Relaxed structures from a DFT study of gaseous MoI4; name: molybdenum tetraiodide

They can include metastable forms and fragments. An ion may have rearranged or come apart. Learned potentials proposed many of the starting structures.

The cation of MoI4 (4 I and 1 Mo atoms, charge +1, doublet), relaxed in ωB97X-D3(BJ):
5
pbc="F F F"
Mo -0.001 0 -0.001
I 0.603 -2.39 0.193
I 0.052 0.7 -2.372
I 1.631 1.316 1.31
I -2.285 0.374 0.87

The anion of MoI4 (4 I and 1 Mo atoms, charge -1, quartet), relaxed in ωB97X-D3(BJ):
5
pbc="F F F"
Mo -0.209 0.103 -0.137
I 0.456 -2.408 0.048
I 0.543 0.66 -2.624
I 1.537 1.449 1.25
I -2.328 0.197 1.462
